Relaxed structures from a DFT study of interstitial As in B4C (Cm)

They can include metastable forms and reference structures, such as a clean host or a free molecule. Learned potentials proposed many of the starting structures, and made any amorphous part.

A periodic cell (AsB252C63, charge +2, net moment 1 μB), relaxed in r2SCAN with forces of up to 0.13 eV/Å left:
316
Lattice="1.4589 0 13.2618 -10.6971 -8.391 -4.4211 10.6971 -8.391 4.4211" pbc="T T T"
B -8.263 -9.294 -3.154
B -8.262 -7.484 -3.153
B -5.372 -9.763 -2.16
B -5.369 -7.015 -2.163
B -8.802 -8.391 -1.727
B -4.5 -11.186 -1.635
B -4.496 -5.595 -1.643
B -6.298 -11.184 -1.537
B -6.293 -5.59 -1.541
C -5.245 -8.389 -1.332
B -2.211 -11.188 -0.857
B -6.584 -8.376 -0.851
B -2.213 -5.606 -0.853
C -7.936 -8.391 -0.36
C -3.549 -11.191 -0.348
C -3.551 -5.598 -0.35
C -2.639 -13.984 -0.033
B -4.367 -8.392 -0.014
C -2.637 -8.39 -0.034
C -2.641 -2.805 -0.034
B 0.923 -15.335 0.438
B 0.924 -1.449 0.436
B 0.876 -12.625 0.513
B -3.499 -12.549 0.515
B -3.49 -9.828 0.511
B 0.874 -9.754 0.521
B -7.847 -9.746 0.514
B -7.878 -7.022 0.516
B -3.501 -6.957 0.514
B 0.867 -7.031 0.524
B -3.504 -4.241 0.512
B 0.871 -4.16 0.518
B -0.532 -15.852 1.307
B -1.979 -14.887 1.319
B -1.988 -13.085 1.334
B 2.387 -12.094 1.334
B -6.328 -10.308 1.317
B 2.385 -10.296 1.337
B -1.986 -9.291 1.336
B -1.993 -7.491 1.336
B -6.364 -6.498 1.329
B 2.377 -6.495 1.345
B 2.381 -4.69 1.341
B -1.997 -3.704 1.336
B -1.983 -1.902 1.322
B -0.531 -0.933 1.308
B -0.568 -12.099 1.423
B -0.567 -10.281 1.429
B -4.927 -9.304 1.413
B -4.944 -7.487 1.418
B -0.575 -6.503 1.431
B -0.575 -4.686 1.428
B 1.013 -15.336 2.172
B 5.334 -12.559 2.25
B 1.013 -1.441 2.166
B -3.424 -12.564 2.265
B 0.944 -12.615 2.264
B -7.672 -9.771 2.298
B -3.42 -9.815 2.261
B 0.951 -9.769 2.268
B 5.33 -9.821 2.259
B -7.784 -7.027 2.274
B -3.432 -6.974 2.262
B 0.943 -7.018 2.271
B 5.312 -6.971 2.279
B -3.436 -4.227 2.261
B 0.935 -4.168 2.272
B 5.321 -4.218 2.269
B -2.545 -13.987 2.778
B 1.826 -11.194 2.783
B -2.554 -8.392 2.782
B 6.198 -8.393 2.788
B 1.817 -5.591 2.788
B -2.569 -2.807 2.778
B 0.029 -11.191 2.9
B -4.353 -8.396 2.89
B 4.4 -8.401 2.9
B 0.021 -5.597 2.899
C 1.063 -14.012 3.077
C -3.28 -11.189 3.084
C 5.461 -11.193 3.083
C -7.706 -8.409 3.103
C 1.076 -8.393 3.093
C -3.302 -5.599 3.089
C 5.446 -5.592 3.098
C 1.048 -2.76 3.089
B -9.179 -8.507 3.284
B -0.31 -2.833 3.537
B -0.277 -13.957 3.568
B -4.61 -11.189 3.585
B 4.116 -11.189 3.558
B -0.269 -8.401 3.563
B 8.492 -8.386 3.552
B -4.646 -5.602 3.561
B 4.103 -5.594 3.571
C -1.617 -13.957 4.101
C -5.948 -11.197 4.084
C 2.779 -11.186 4.069
C -1.606 -8.392 4.075
C 7.156 -8.395 4.071
C -5.98 -5.593 4.071
C 2.762 -5.588 4.08
C -1.644 -2.847 4.095
B 1.941 -13.981 4.408
C 3.677 -13.984 4.376
B -2.427 -11.178 4.414
C -0.692 -11.183 4.394
B 6.323 -11.194 4.406
B -6.84 -8.388 4.406
C -5.083 -8.391 4.374
B 1.945 -8.393 4.413
C 3.679 -8.396 4.391
B -2.442 -5.615 4.41
C -0.701 -5.609 4.39
B 6.327 -5.598 4.411
B 1.936 -2.781 4.406
C 3.675 -2.798 4.378
B -1.554 -12.594 4.948
B 2.826 -12.544 4.929
B -5.929 -9.82 4.927
B 2.819 -9.83 4.936
B 7.197 -9.755 4.931
B -1.555 -9.748 4.94
B -5.933 -6.961 4.923
B -1.562 -7.041 4.939
B 2.82 -6.956 4.938
B 7.201 -7.035 4.933
B -1.567 -4.208 4.926
B 2.817 -4.23 4.93
B 4.332 -13.087 5.749
B -4.418 -9.286 5.744
B -4.423 -7.494 5.746
B 4.341 -3.718 5.749
B 1.388 -13.054 5.845
B -0.042 -12.079 5.766
B 5.75 -12.103 5.835
B -3 -10.274 5.844
B -0.046 -10.283 5.761
B 5.75 -10.287 5.837
B -7.37 -9.301 5.84
B 1.376 -9.302 5.845
B 4.328 -9.295 5.758
B -7.378 -7.479 5.834
B 1.377 -7.487 5.847
B 4.331 -7.494 5.758
B -0.046 -6.508 5.76
B 5.757 -6.506 5.844
B -3.016 -4.685 5.849
B -0.045 -4.721 5.753
B 5.76 -4.697 5.839
B 0.091 -15.881 5.919
B 1.409 -14.829 5.887
B -3.001 -12.09 5.851
B -3.005 -6.508 5.853
B 1.373 -3.717 5.859
B 1.491 -1.927 5.953
B -0.372 -1.766 6.399
C 0.628 -0.576 6.484
B -1.482 -12.604 6.692
B 2.903 -12.557 6.683
B -5.846 -9.812 6.671
B -1.483 -9.763 6.688
B 2.889 -9.817 6.685
B 7.265 -9.775 6.679
B -5.85 -6.97 6.668
B -1.482 -7.027 6.689
B 2.892 -6.974 6.685
B 7.275 -7.018 6.681
B -1.494 -4.212 6.676
B 2.915 -4.233 6.698
B 10.855 -8.391 7.001
B 3.778 -13.987 7.2
B -0.608 -11.183 7.209
B -4.974 -8.39 7.189
B 3.754 -8.394 7.204
B -0.604 -5.611 7.214
B 3.837 -2.825 7.204
B 1.992 -13.972 7.329
B -2.403 -11.186 7.32
B 6.33 -11.193 7.309
B -6.759 -8.391 7.281
B 1.964 -8.396 7.318
B -2.404 -5.609 7.334
B 6.35 -5.598 7.319
C -1.146 -2.786 7.434
B 2.065 -2.828 7.372
C -1.373 -13.979 7.528
C -5.709 -11.181 7.503
C 3.013 -11.188 7.509
C -1.351 -8.392 7.516
C 7.332 -8.399 7.498
C -5.706 -5.602 7.498
C 3.026 -5.602 7.513
B 1.67 -11.188 7.987
B -2.694 -8.403 7.989
B 5.98 -8.4 7.952
B 1.687 -5.619 8.001
C 0.336 -11.183 8.499
C -4.033 -8.392 8.486
C 4.673 -8.392 8.515
C 0.345 -5.599 8.496
C -7.468 -8.391 8.746
As 10.108 -8.425 8.72
B -0.488 -13.974 8.844
C 1.25 -13.98 8.811
B -4.846 -11.189 8.825
C -3.12 -11.189 8.81
B 3.866 -11.195 8.835
C 5.595 -11.188 8.801
B -9.2 -8.392 8.753
B -0.485 -8.393 8.838
C 1.247 -8.393 8.813
B -4.841 -5.59 8.816
C -3.113 -5.599 8.811
B 3.89 -5.594 8.84
C 5.622 -5.598 8.815
C 1.293 -2.796 8.835
B 8.078 -8.371 8.874
B -0.452 -2.793 8.878
B -3.972 -7.031 9.348
B -3.952 -4.155 9.332
B 0.387 -15.396 9.377
B -3.988 -12.623 9.364
B 4.751 -12.63 9.353
B 0.386 -12.541 9.36
B -3.975 -9.752 9.351
B 0.385 -9.827 9.363
B 4.704 -9.755 9.363
B 0.389 -6.961 9.364
B 4.745 -7.03 9.37
B 8.957 -6.858 9.417
B 0.398 -4.246 9.363
B 4.77 -4.162 9.363
B 0.406 -1.356 9.393
B 9.011 -9.949 9.463
B 1.899 -14.881 10.175
B 1.891 -13.084 10.176
B -2.478 -12.086 10.182
B 6.251 -12.086 10.168
B -5.41 -10.282 10.244
B -2.475 -10.286 10.18
B 6.173 -10.297 10.163
B 1.888 -9.295 10.185
B 1.895 -7.492 10.183
B -5.406 -6.493 10.238
B -2.47 -6.5 10.18
B 6.233 -6.476 10.198
B -2.468 -4.702 10.173
B 6.272 -4.691 10.189
B 1.904 -3.701 10.184
B 1.913 -1.898 10.193
B -1.062 -14.876 10.277
B -1.057 -13.065 10.274
B 3.311 -12.107 10.271
B 3.292 -10.296 10.279
B -1.055 -9.299 10.271
B 7.516 -9.304 10.268
B -1.054 -7.485 10.271
B 7.61 -7.47 10.32
B 3.309 -6.497 10.276
B 3.321 -4.683 10.271
B -1.055 -3.715 10.266
B -1.058 -1.895 10.274
B 0.458 -15.394 11.106
B 0.46 -12.555 11.108
B 4.836 -12.617 11.106
B 0.457 -9.812 11.112
B 4.799 -9.773 11.121
B 0.461 -6.971 11.111
B 4.816 -7.014 11.122
B 9.202 -6.965 11.139
B 0.463 -4.227 11.11
B 4.836 -4.168 11.111
B 0.465 -1.383 11.112
B 8.797 -9.818 11.211
B 1.336 -13.975 11.617
B 5.714 -11.195 11.627
B 1.334 -8.391 11.63
B 5.697 -5.589 11.641
B 1.338 -2.809 11.623
B -0.459 -13.977 11.742
B -0.46 -8.391 11.74
B 3.904 -5.588 11.748
B -0.458 -2.804 11.741
B 3.91 -11.199 11.752
B 9.968 -8.446 11.802
B 8.179 -8.325 11.79
C 0.593 -11.184 11.936
C 4.953 -8.392 11.939
C 0.59 -5.596 11.935
B 8.088 -11.195 12.188
B 3.644 -13.965 12.372
B 3.611 -8.391 12.42
B 3.642 -2.818 12.378
B 7.987 -5.567 12.451
C 2.306 -13.962 12.88
C 6.778 -11.196 12.859
C 2.276 -8.391 12.925
C 6.644 -5.598 12.93
C 2.304 -2.825 12.886
C 10.982 -8.376 13.031
C 3.189 -11.193 13.236
C 3.186 -5.592 13.239
B 1.459 -11.187 13.256
B 5.817 -8.397 13.265
C 7.537 -8.366 13.265
B 1.455 -5.596 13.259
B 6.735 -9.838 13.761
B 6.686 -6.95 13.8
B 8.222 -9.286 14.604
B 8.21 -7.478 14.615
B 5.281 -13.066 14.663
B 5.271 -9.321 14.682
B 5.253 -7.492 14.701
B 5.265 -3.703 14.683
C 11.288 -8.389 16.32

A periodic cell (AsB96C24, charge +3), relaxed in r2SCAN:
121
Lattice="-4.8622 0 8.8409 -8.7521 -5.594 -0.0004 8.7521 -5.594 0.0004" pbc="T T T"
B -8.711 -5.604 0.01
B 0.037 -5.598 0.011
B 0.888 -9.745 0.51
B -3.462 -6.954 0.485
B 0.89 -7.048 0.509
B 5.286 -6.947 0.493
B -3.463 -4.255 0.491
B 0.887 -4.165 0.529
B 5.291 -4.247 0.484
B 0.89 -1.444 0.529
B -1.982 -9.297 1.328
B -1.982 -7.501 1.327
B -6.355 -6.507 1.335
B 2.393 -6.505 1.334
B -6.358 -4.7 1.328
B 2.397 -4.699 1.334
B -1.984 -3.707 1.341
B -1.983 -1.905 1.337
B -0.569 -10.28 1.403
B -4.924 -7.48 1.396
B 3.82 -7.473 1.374
B -0.569 -6.514 1.406
B -0.569 -4.692 1.414
B -4.932 -3.727 1.376
B 3.828 -3.719 1.399
B -0.57 -0.914 1.417
B -3.42 -6.97 2.246
B 5.326 -6.968 2.248
B -3.425 -4.234 2.245
B 5.333 -4.232 2.245
B 0.949 -9.772 2.252
B 0.949 -7.025 2.251
B 0.946 -4.179 2.263
B 0.949 -1.431 2.261
B -2.554 -8.397 2.766
B -6.94 -5.601 2.774
B 1.813 -5.601 2.776
B -4.395 -2.805 2.802
B -2.56 -2.804 2.77
B -4.34 -8.398 2.869
B -8.734 -5.599 2.879
B 0.019 -5.605 2.88
C 1.057 -8.399 3.071
C -3.314 -5.599 3.093
C 5.441 -5.601 3.092
C 1.072 -2.805 3.081
B -0.291 -8.398 3.527
B -4.672 -5.622 3.522
B 4.085 -5.587 3.52
B -0.272 -2.804 3.553
C -1.613 -8.397 4.055
C -6.005 -5.618 4.067
C 2.753 -5.589 4.068
C -1.611 -2.804 4.084
C -5.222 -2.806 4.215
B -2.439 -11.166 4.408
C -5.072 -8.397 4.36
B 1.943 -8.404 4.359
C -9.461 -5.6 4.368
B -2.438 -5.631 4.405
C -0.708 -5.603 4.369
B 1.943 -2.807 4.391
B -1.553 -9.737 4.916
B -1.551 -7.059 4.916
B -5.936 -6.979 4.908
B 2.815 -6.931 4.935
B -5.929 -4.281 4.939
B -1.539 -4.193 4.93
B 2.821 -4.227 4.908
B -1.537 -1.417 4.93
As -3.802 -2.809 5.513
B -4.412 -9.276 5.732
B -4.413 -7.521 5.731
B -8.797 -6.498 5.747
B -0.078 -6.504 5.72
B -8.83 -4.701 5.717
B -0.044 -4.708 5.745
B -2.959 -10.192 5.843
B -7.379 -7.49 5.836
B 1.274 -7.506 5.791
B -2.962 -6.598 5.843
B -7.479 -3.702 5.796
B 1.374 -3.713 5.838
B -2.97 -4.867 5.933
B -2.974 -0.734 5.938
B -4.663 -4.641 6.309
B -4.659 -0.955 6.317
B -1.443 -9.744 6.685
B -10.21 -7 6.704
B -5.854 -7.004 6.655
B -1.445 -7.049 6.684
B 2.629 -7.017 6.708
B -6.13 -4.195 6.711
B -1.458 -4.201 6.707
B 2.9 -4.199 6.655
B -4.966 -8.396 7.204
B -9.301 -5.587 7.201
B -0.547 -5.614 7.201
B -6.771 -8.398 7.337
B -6.9 -2.803 7.347
B -5.058 -2.809 7.268
B -2.326 -5.656 7.374
C -5.519 -5.578 7.405
C 3.234 -5.623 7.405
B -11.079 -5.544 7.372
C -1.312 -8.398 7.499
C -1.373 -2.804 7.506
B -6.941 -5.562 7.812
B 1.813 -5.644 7.818
B -2.659 -8.397 7.978
B -2.688 -2.801 8.076
C -8.266 -5.6 8.437
C 0.488 -5.599 8.438
C -4.008 -8.396 8.476
C -4.064 -2.803 8.504
C -7.49 -8.397 8.803
C -11.843 -5.583 8.824
C -3.093 -5.618 8.824
B -9.22 -2.804 8.818
C -7.519 -2.803 8.825
B -0.466 -2.805 8.816

A periodic cell (AsB96C24, charge -1), relaxed in r2SCAN with forces of up to 0.25 eV/Å left:
121
Lattice="-4.8622 0 8.8409 -8.7521 -5.594 -0.0004 8.7521 -5.594 0.0004" pbc="T T T"
B -4.355 -8.407 0.021
B 0.013 -5.59 0.038
C 1.74 -5.597 0.01
B -4.331 -2.787 0.019
B 0.953 -9.735 0.454
B -3.483 -6.969 0.544
B -3.464 -4.228 0.53
B 5.275 -4.238 0.548
B 0.925 -1.425 0.499
B 0.876 -7.029 0.564
B 5.292 -6.947 0.551
B 0.88 -4.152 0.563
B -0.489 -10.232 1.333
B -6.322 -6.496 1.311
B -6.3 -4.678 1.285
B -1.956 -9.277 1.352
B -4.922 -7.487 1.433
B -1.977 -7.483 1.363
B 3.835 -7.478 1.448
B 2.381 -6.508 1.383
B 2.383 -4.698 1.373
B -4.898 -3.698 1.423
B -1.961 -3.704 1.363
B -1.942 -1.897 1.372
B -0.505 -0.888 1.385
B -0.561 -6.495 1.467
B -0.551 -4.684 1.466
B 3.82 -3.71 1.455
B 1.077 -9.712 2.166
B -7.715 -7.026 2.212
B -3.406 -9.807 2.285
B -3.426 -6.968 2.287
B 0.921 -7.042 2.332
B -3.409 -4.225 2.279
B 0.936 -4.144 2.321
B -3.392 -1.383 2.293
B -6.879 -5.572 2.733
B -8.617 -5.514 2.704
B -2.54 -8.369 2.812
B 1.815 -5.593 2.812
B -2.519 -2.829 2.823
B -4.343 -8.387 2.915
B 0.025 -5.592 2.939
B -4.318 -2.795 2.901
C 1.005 -8.434 3.115
C -3.308 -5.596 3.12
C 5.441 -5.595 3.098
C 1.003 -2.765 3.093
B -0.36 -8.942 3.615
B -4.65 -5.596 3.598
B 4.102 -5.566 3.572
B -0.335 -2.327 3.688
C -1.656 -8.315 4.123
C -5.995 -5.572 4.098
C 2.778 -5.568 4.098
B -9.509 -4.972 4.058
C -1.665 -2.938 4.141
C -9.263 -6.529 4.286
B -2.473 -11.154 4.443
C -5.096 -8.377 4.403
B 1.963 -8.359 4.387
C -0.701 -5.608 4.423
C -5.045 -2.782 4.388
B 1.901 -2.784 4.407
B -2.45 -5.617 4.463
B 2.856 -6.93 4.939
B -5.868 -4.196 4.947
B -1.917 -9.61 4.956
B -5.96 -6.955 4.96
B -1.551 -7.014 4.954
B -1.568 -4.223 4.957
B 2.805 -4.208 4.952
B -1.785 -1.594 4.963
B -4.47 -9.273 5.806
B -4.437 -7.483 5.776
B -8.795 -6.72 5.785
B -0.043 -6.496 5.785
B -0.051 -4.708 5.784
As -8.672 -4.596 5.773
B -4.373 -3.688 5.782
B -4.404 -1.891 5.768
B -3.103 -10.26 5.926
B -7.356 -7.541 5.936
B 1.43 -7.404 5.86
B -2.999 -6.513 5.895
B -2.984 -4.709 5.894
B 1.369 -3.717 5.87
B -7.146 -3.513 5.938
B -3.023 -0.918 5.877
B -5.862 -6.961 6.717
B -1.475 -7.019 6.716
B 2.942 -6.932 6.696
B -5.772 -4.192 6.73
B -1.476 -4.196 6.717
B 2.879 -4.205 6.707
B -1.54 -1.467 6.747
B -1.634 -9.741 6.799
B -4.993 -8.373 7.228
B -0.598 -5.603 7.238
B -4.923 -2.767 7.227
B -9.461 -5.674 7.314
B -11.206 -5.613 7.34
B -6.763 -8.403 7.36
B -2.396 -5.605 7.363
B -6.686 -2.727 7.385
C -5.728 -5.574 7.547
C 3.052 -5.576 7.508
C -1.343 -8.372 7.577
C -1.346 -2.842 7.565
B -2.691 -8.335 8.017
B -7.064 -5.626 8.044
B 1.711 -5.578 7.999
B -2.677 -2.815 8.033
C -4.031 -8.353 8.487
C -8.42 -5.607 8.512
C 0.375 -5.593 8.518
C -4.014 -2.799 8.52
B -4.819 -11.17 8.805
C -7.493 -8.392 8.837
C -11.849 -5.592 8.791
C -7.458 -2.782 8.838

A periodic cell (AsB96C24, charge +2, net moment 1 μB), relaxed in HSE06:
121
Lattice="-4.8622 0 8.8409 -8.7521 -5.594 -0.0004 8.7521 -5.594 0.0004" pbc="T T T"
B -4.336 -8.369 0.022
B 0.944 -1.45 0.406
B 0.897 -9.727 0.455
B 0.854 -7.001 0.515
B -3.479 -6.931 0.545
B 5.252 -6.938 0.513
B -3.497 -4.204 0.529
B 5.263 -4.226 0.514
B 0.886 -4.144 0.484
B -0.546 -10.257 1.311
B -1.984 -9.282 1.338
B -6.325 -6.482 1.264
B 2.367 -6.479 1.341
B -6.336 -4.67 1.275
B 2.372 -4.682 1.333
B -2.001 -3.684 1.339
B -1.992 -1.89 1.321
B -0.53 -0.939 1.291
B -4.931 -7.475 1.405
B -1.985 -7.475 1.355
B 3.8 -7.462 1.412
B -0.581 -6.473 1.425
B -0.578 -4.654 1.408
B -4.938 -3.674 1.407
B 3.802 -3.693 1.411
B 1.01 -1.44 2.143
B 0.992 -9.733 2.175
B -3.432 -6.957 2.277
B 0.926 -6.999 2.26
B 5.313 -6.958 2.256
B -3.442 -4.201 2.268
B 5.316 -4.208 2.258
B 0.933 -4.147 2.251
B -8.597 -5.6 2.564
B -6.871 -5.585 2.685
B -2.56 -8.38 2.788
B 1.796 -5.572 2.779
B -2.577 -2.785 2.78
B -4.363 -8.381 2.884
B 0.01 -5.572 2.89
B -4.377 -2.778 2.884
C 1.037 -8.402 3.067
C -3.316 -5.579 3.092
C 5.379 -5.587 3.07
C 1.045 -2.746 3.072
B 4.025 -5.589 3.525
B -0.318 -2.827 3.509
B -0.305 -8.355 3.553
B -4.662 -5.561 3.562
C -1.636 -8.348 4.109
C -6.015 -5.577 4.052
C 2.713 -5.567 4.089
C -1.647 -2.836 4.087
As -9.34 -5.629 4.281
B -6.83 -8.353 4.391
C -5.099 -8.372 4.371
B 1.903 -8.38 4.402
B -2.449 -5.587 4.408
C -0.714 -5.582 4.389
B 6.14 -5.569 4.436
C -5.123 -2.78 4.364
B -1.569 -6.991 4.947
B -5.919 -6.93 4.923
B 2.757 -6.94 4.924
B -5.962 -4.214 4.925
B -1.577 -4.187 4.922
B 2.787 -4.202 4.92
B -1.729 -9.652 4.983
B -1.687 -1.551 5.028
B -4.465 -9.27 5.743
B -4.411 -7.484 5.733
B -0.061 -4.699 5.75
B -4.46 -3.685 5.729
B -4.526 -1.899 5.718
B -0.063 -6.481 5.768
B -3.026 -4.662 5.843
B -3.179 -0.904 5.829
B -3.086 -10.263 5.866
B -7.272 -7.493 5.938
B 1.354 -7.462 5.852
B -3.005 -6.481 5.855
B -8.677 -4.682 5.904
B 1.348 -3.684 5.851
B -7.362 -3.633 5.887
B -9.114 -7.362 6.376
C -8.138 -6.148 6.458
B -1.498 -9.753 6.699
B -5.751 -6.951 6.712
B -1.488 -7.004 6.691
B 2.863 -6.962 6.674
B -5.855 -4.222 6.686
B -1.503 -4.193 6.676
B 2.882 -4.2 6.681
B -1.89 -1.423 6.764
B -4.941 -8.386 7.193
B -0.615 -5.588 7.22
B -4.976 -2.796 7.186
B -2.423 -5.589 7.346
B -11.254 -5.524 7.321
B -6.766 -2.781 7.341
B -6.705 -8.395 7.37
B -9.477 -5.64 7.361
C -1.133 -2.757 7.419
C -1.343 -8.381 7.509
C -5.765 -5.595 7.517
C 3.023 -5.58 7.461
B -7.241 -5.694 7.679
B -2.603 -2.847 7.702
B -2.672 -8.339 8.018
B 1.688 -5.596 7.971
C -3.904 -2.818 8.398
C -4.019 -8.355 8.48
C 0.348 -5.576 8.489
C -8.463 -5.567 8.592
C -7.468 -8.369 8.836
B -0.471 -8.372 8.829
C -11.883 -5.559 8.776
B -4.907 -5.57 8.825
C -3.154 -5.58 8.819
B 3.911 -5.588 8.753
C -7.504 -2.787 8.816

A periodic cell (AsB96C24, net moment 1 μB), relaxed in HSE06:
121
Lattice="-4.8622 0 8.8409 -8.7521 -5.594 -0.0004 8.7521 -5.594 0.0004" pbc="T T T"
B -4.33 -8.36 0.011
B 0.925 -1.443 0.416
B 0.897 -9.724 0.451
B 0.857 -6.999 0.507
B -3.491 -6.905 0.54
B 5.249 -6.935 0.514
B 5.267 -4.212 0.503
B 0.874 -4.145 0.489
B -3.517 -4.199 0.56
B -0.546 -10.248 1.302
B -1.982 -9.269 1.327
B -1.988 -7.466 1.34
B -6.338 -6.476 1.266
B 2.363 -6.473 1.339
B -6.345 -4.665 1.281
B 2.368 -4.678 1.329
B -2.01 -3.678 1.348
B -1.998 -1.884 1.326
B -0.54 -0.922 1.295
B -4.935 -7.47 1.4
B 3.795 -7.454 1.413
B -0.58 -6.475 1.424
B -0.584 -4.657 1.413
B -4.948 -3.658 1.421
B 3.805 -3.685 1.402
B 0.982 -9.731 2.172
B 5.319 -4.196 2.241
B 0.995 -1.428 2.151
B -3.433 -6.95 2.267
B 0.925 -7.001 2.259
B 5.307 -6.946 2.258
B -3.453 -4.182 2.282
B 0.928 -4.145 2.253
B -8.622 -5.583 2.573
B -6.886 -5.582 2.688
B -2.558 -8.368 2.77
B 1.796 -5.572 2.777
B -2.58 -2.774 2.789
B -4.355 -8.382 2.872
B 0.01 -5.574 2.887
B -4.379 -2.764 2.894
C 1.029 -8.401 3.072
C -3.313 -5.574 3.096
C 5.369 -5.564 3.052
C 1.04 -2.745 3.074
B 4.032 -5.59 3.538
B -0.312 -8.397 3.577
B -4.659 -5.56 3.559
B -0.314 -2.783 3.559
C -6.01 -5.579 4.045
C -1.653 -8.334 4.094
C 2.715 -5.581 4.088
C -1.655 -2.835 4.087
As -9.353 -5.603 4.29
B -6.814 -8.352 4.391
C -5.077 -8.382 4.36
B 1.901 -8.393 4.408
B -2.444 -5.582 4.412
C -0.709 -5.583 4.386
B 6.121 -5.542 4.43
C -5.123 -2.781 4.373
B -1.778 -9.653 4.949
B -1.564 -6.989 4.939
B 2.753 -6.953 4.928
B -5.889 -6.943 4.914
B -5.953 -4.22 4.931
B -1.57 -4.183 4.924
B 2.803 -4.207 4.919
B -1.621 -1.558 5.062
B -4.445 -9.277 5.74
B -4.387 -7.495 5.73
B -0.053 -4.695 5.745
B -4.455 -3.693 5.744
B -4.519 -1.9 5.72
B -0.059 -6.482 5.76
B 1.374 -3.679 5.845
B -3.169 -0.901 5.785
B -3.081 -10.27 5.855
B -7.234 -7.486 5.903
B 1.35 -7.48 5.853
B -2.991 -6.486 5.852
B -8.592 -4.796 5.915
B -3.015 -4.668 5.85
B -7.356 -3.662 5.888
B -9.173 -7.373 6.4
C -8.102 -6.265 6.479
B -5.726 -6.957 6.69
B -1.481 -7.006 6.687
B 2.861 -6.973 6.676
B -10.216 -4.19 6.67
B -5.857 -4.238 6.699
B -1.498 -4.184 6.677
B 2.897 -4.205 6.67
B -1.948 -1.44 6.83
B -4.928 -8.389 7.183
B -0.612 -5.582 7.21
B -4.977 -2.802 7.194
B -6.69 -8.398 7.34
B -2.42 -5.584 7.336
B -11.238 -5.518 7.324
B -6.769 -2.793 7.342
B -9.445 -5.645 7.361
C -1.136 -2.771 7.431
C -1.325 -8.391 7.493
C -5.804 -5.616 7.523
C 3.023 -5.585 7.457
B -7.316 -5.768 7.695
B -2.636 -2.699 7.722
B -2.659 -8.368 7.981
B 1.688 -5.588 7.962
C -3.929 -2.824 8.426
C -4.001 -8.354 8.472
C 0.351 -5.572 8.485
C -8.49 -5.523 8.624
C -7.461 -8.355 8.819
B -0.478 -8.37 8.832
B -4.927 -5.573 8.822
C -3.159 -5.576 8.813
B 3.91 -5.582 8.751
C -11.892 -5.548 8.773
C -7.51 -2.787 8.824

A periodic cell (AsB96C24, charge -2, net moment 1 μB), relaxed in HSE06:
121
Lattice="-4.8622 0 8.8409 -8.7521 -5.594 -0.0004 8.7521 -5.594 0.0004" pbc="T T T"
B -8.678 -5.642 0.028
B -4.318 -2.807 0.009
B -3.413 -6.98 0.439
B 0.924 -9.765 0.499
B 0.922 -7.032 0.5
B 5.311 -6.955 0.521
B 5.29 -4.297 0.476
B -3.457 -4.241 0.534
B 0.906 -4.17 0.508
B 0.96 -1.446 0.525
B -1.951 -9.336 1.3
B -4.856 -7.475 1.314
B -1.922 -7.525 1.268
B -6.295 -6.478 1.328
B 2.425 -6.512 1.335
B -6.316 -4.68 1.327
B 2.41 -4.712 1.32
B -1.942 -1.912 1.35
B -0.515 -10.304 1.41
B 3.865 -7.492 1.429
B -0.523 -6.515 1.392
B -0.539 -4.695 1.409
B -4.892 -3.705 1.436
B -1.965 -3.716 1.356
B 3.852 -3.715 1.376
B -0.504 -0.928 1.434
B 0.988 -9.762 2.249
B -7.744 -7.015 2.241
B -3.304 -6.952 2.152
B 0.973 -7.023 2.247
B 0.979 -4.156 2.249
B 5.358 -4.24 2.247
B -3.415 -4.257 2.299
B -3.389 -1.383 2.287
B -2.504 -8.402 2.716
B -4.28 -8.309 2.749
B -6.874 -5.561 2.779
B 1.843 -5.612 2.762
B -2.472 -2.817 2.798
B -8.659 -5.612 2.874
B 0.041 -5.6 2.877
B -4.297 -2.805 2.906
C 1.152 -2.762 3.001
C 1.098 -8.386 3.093
C -3.368 -5.656 3.064
C 5.458 -5.611 3.121
B -0.251 -8.403 3.554
B -4.73 -6.092 3.629
B 4.148 -5.289 3.717
C -4.995 -7.638 4.008
B 0.006 -2.975 3.989
C -1.599 -8.428 4.056
C 2.736 -5.603 4.064
C -6 -5.426 4.093
C -1.511 -2.859 4.07
B -6.526 -8.322 4.154
B 1.968 -8.349 4.426
C -9.376 -5.616 4.368
B -2.476 -5.639 4.375
C -0.728 -5.644 4.377
C -5.038 -2.769 4.392
B -2.326 -0.066 4.382
B -1.468 -9.8 4.92
B -1.562 -7.062 4.923
B 2.861 -6.944 4.93
B -6.051 -6.756 4.884
B -1.63 -4.192 4.918
B -5.901 -4.15 4.917
B -1.479 -1.508 4.917
B 2.479 -4.342 5.007
B 0.972 -3.374 5.284
As -4.297 -9.412 5.445
B -4.403 -7.397 5.618
B -8.742 -6.459 5.726
B -8.73 -4.685 5.748
B -4.408 -3.693 5.749
B -7.343 -7.384 5.774
B -0.085 -6.57 5.781
B -3.003 -6.507 5.845
B -0.148 -4.809 5.765
B -3.02 -4.718 5.827
B -4.384 -1.903 5.75
B -2.902 -0.982 5.843
B -2.763 -10.451 5.912
B 1.406 -7.47 5.874
B -7.325 -3.675 5.855
B 1.436 -4.423 6.361
B -5.847 -6.992 6.648
B -1.519 -7.068 6.686
B -10.135 -4.204 6.701
B -5.825 -4.211 6.673
B -1.507 -4.229 6.674
B -1.393 -1.466 6.67
B -5.803 -1.368 6.705
B 3.009 -4.346 6.815
B -5.005 -8.381 7.213
B -9.268 -5.618 7.194
B -4.945 -2.799 7.204
B -6.813 -8.457 7.253
B -0.671 -5.673 7.26
B -2.418 -5.631 7.319
B -6.74 -2.797 7.336
B -11.039 -5.662 7.356
C -1.322 -8.435 7.529
C -5.673 -5.613 7.482
C -1.296 -2.845 7.473
C 3.144 -5.669 7.6
B 1.646 -5.458 7.625
B -2.67 -8.401 7.987
B -7.007 -5.579 7.962
B -2.637 -2.822 7.97
C -4.023 -8.391 8.46
C 0.381 -5.655 8.46
C -8.336 -5.589 8.476
C -3.975 -2.805 8.485
C -7.461 -8.424 8.759
C -11.806 -5.598 8.819
B -4.822 -5.604 8.818
C -3.108 -5.612 8.805
C -7.459 -2.801 8.827
B -0.42 -2.836 8.783
